Ta4GaSe4S4 (F-43m)

Ta4GaSe4S4 was built from Ta4GaTe4S4 (F-43m; itself a constructed crystal) by replacing Te by Se.

r2SCAN: meta-GGA DFT (our DFT code), gave the structure
HSE06: hybrid DFT (our DFT code), relaxed for itself
PBEsol: plane-wave DFT (our DFT code), relaxed for itself
r2SCAN+SOC: meta-GGA DFT (our DFT code), relaxed for itself

Computing times, on virtual CPUs of a shared AMD EPYC server
Method | k-points | One run
r2SCAN (our DFT code) | 5×5×5 | 49 s on 1 CPU
r2SCAN (VASP) | 5×5×5 | not given
PBEsol (our DFT code) | 5×5×5 | 27 s on 1 CPU
r2SCAN+SOC (our DFT code) | 5×5×5 | 80 s on 2 CPUs
MS1 (VASP) | 5×5×5 | not given
HSE06 (our DFT code) | 5×5×5 | 49 s on 8 CPUs
One run is the wall time to compute the 13-atom cell from scratch, at fixed geometry with those k-points, plus any analysis of its bands, orbitals and charges, which differs between methods.

The formation energy's elemental references include the S8 molecule. HSE06 tends to make a metal's bands too wide and its moments too large, so a GGA is often nearer to measurement. The density of states is a broadened average over interpolated bands, and can be 20% or more from the value at the Fermi level itself.

Cubic, F-43m (No. 216), with a = 10.317 Å
S 16e (0.1290, 0.1290, 0.6290)
Ga 4a (0, 0, 0)
Se 16e (0.1345, 0.1345, 0.1345)
Ta 16e (0.1012, 0.1012, 0.3988)

At 0 K, PBEsol finds it unstable, with imaginary vibration at the zone centre (down to 58i cm⁻¹).

Property | Method and value
Formation energy (eV/atom) | r2SCAN gives −1.050, HSE06 gives −1.027, PBEsol gives −0.941, r2SCAN+SOC gives −1.048
Volume per atom (Å³) | r2SCAN gives 21.12, HSE06 gives 20.99, PBEsol gives 20.56, r2SCAN+SOC gives 21.13
Density of states within 0.4 eV of E_F (states/eV per atom) | r2SCAN gives 0.53, HSE06 gives 0.48, PBEsol gives 0.52, r2SCAN+SOC gives 0.45

It has no band gap in r2SCAN, and the states at the Fermi level are mainly Ta d. It has none in HSE06 either.